Relaxed point defects in Ti2InN (P63/mmc)

Each is one defect in a periodic cell, named by the atoms that it adds and removes. Nearby atoms may have rearranged, and its site needn't be the most stable one. Unless it was free, the lattice is the bulk crystal's, which may come from another functional.

One In vacancy (In23N24Ti48), relaxed in r2SCAN:
95
Lattice="-9.2027 -5.3132 0 9.2027 -5.3132 0 0 0 14.0357" pbc="T T T"
N -6.147 -5.306 0.019
N -3.069 -5.312 0.009
N 0 -5.327 0.019
N 3.069 -5.312 0.009
N 6.147 -5.306 0.019
N -4.6 -2.655 0.009
N -1.534 -2.659 0.009
N 1.534 -2.659 0.009
N 4.6 -2.655 0.009
Ti -1.52 -9.733 1.089
Ti 1.52 -9.733 1.089
Ti -3.062 -7.087 1.117
Ti 0 -7.1 1.089
Ti 3.062 -7.087 1.117
Ti -4.599 -4.426 1.12
Ti -1.536 -4.427 1.12
Ti 1.536 -4.427 1.12
Ti 4.599 -4.426 1.12
Ti -3.067 -1.774 1.12
Ti 0 -1.765 1.117
Ti 3.067 -1.774 1.12
In -2.934 -8.855 3.509
In 2.934 -8.855 3.509
In -1.467 -6.315 3.509
In 1.467 -6.315 3.509
In -4.594 -6.203 3.509
In 4.594 -6.203 3.509
In -7.736 -6.083 3.509
In 7.736 -6.083 3.509
In -3.068 -3.542 3.509
In 0 -3.534 3.509
In 3.068 -3.542 3.509
Ti -1.52 -9.733 5.929
Ti 1.52 -9.733 5.929
Ti -3.062 -7.087 5.901
Ti 0 -7.1 5.929
Ti 3.062 -7.087 5.901
Ti -4.599 -4.426 5.898
Ti -1.536 -4.427 5.898
Ti 1.536 -4.427 5.898
Ti 4.599 -4.426 5.898
Ti -3.067 -1.774 5.898
Ti 0 -1.765 5.901
Ti 3.067 -1.774 5.898
N -1.542 -7.965 7.032
N 1.542 -7.965 7.032
N -6.147 -5.306 6.999
N -3.069 -5.312 7.009
N 0 -5.327 6.999
N 3.069 -5.312 7.009
N 6.147 -5.306 6.999
N -4.6 -2.655 7.009
N -1.534 -2.659 7.009
N 1.534 -2.659 7.009
N 4.6 -2.655 7.009
N 0 -0.009 7.032
Ti 0 -8.855 8.134
Ti -4.605 -6.197 8.125
Ti -1.54 -6.191 8.133
Ti 1.54 -6.191 8.133
Ti 4.605 -6.197 8.125
Ti -6.126 -3.541 8.133
Ti -3.068 -3.542 8.127
Ti 0 -3.546 8.125
Ti 3.068 -3.542 8.127
Ti 6.126 -3.541 8.133
Ti -1.537 -0.894 8.133
Ti 1.537 -0.894 8.133
In -6.132 -7.085 10.527
In -3.072 -7.082 10.527
In 0 -7.083 10.527
In 3.072 -7.082 10.527
In 6.132 -7.085 10.527
In -7.668 -4.428 10.527
In -4.599 -4.43 10.527
In -1.533 -4.424 10.527
In 1.533 -4.424 10.527
In 4.599 -4.43 10.527
In 7.668 -4.428 10.527
In 0 -1.776 10.527
Ti 0 -8.855 12.919
Ti -4.605 -6.197 12.928
Ti -1.54 -6.191 12.921
Ti 1.54 -6.191 12.921
Ti 4.605 -6.197 12.928
Ti -6.126 -3.541 12.921
Ti -3.068 -3.542 12.927
Ti 0 -3.546 12.928
Ti 3.068 -3.542 12.927
Ti 6.126 -3.541 12.921
Ti -1.537 -0.894 12.921
Ti 1.537 -0.894 12.921
N -1.542 -7.965 14.022
N 1.542 -7.965 14.022
N 0 -0.009 14.022
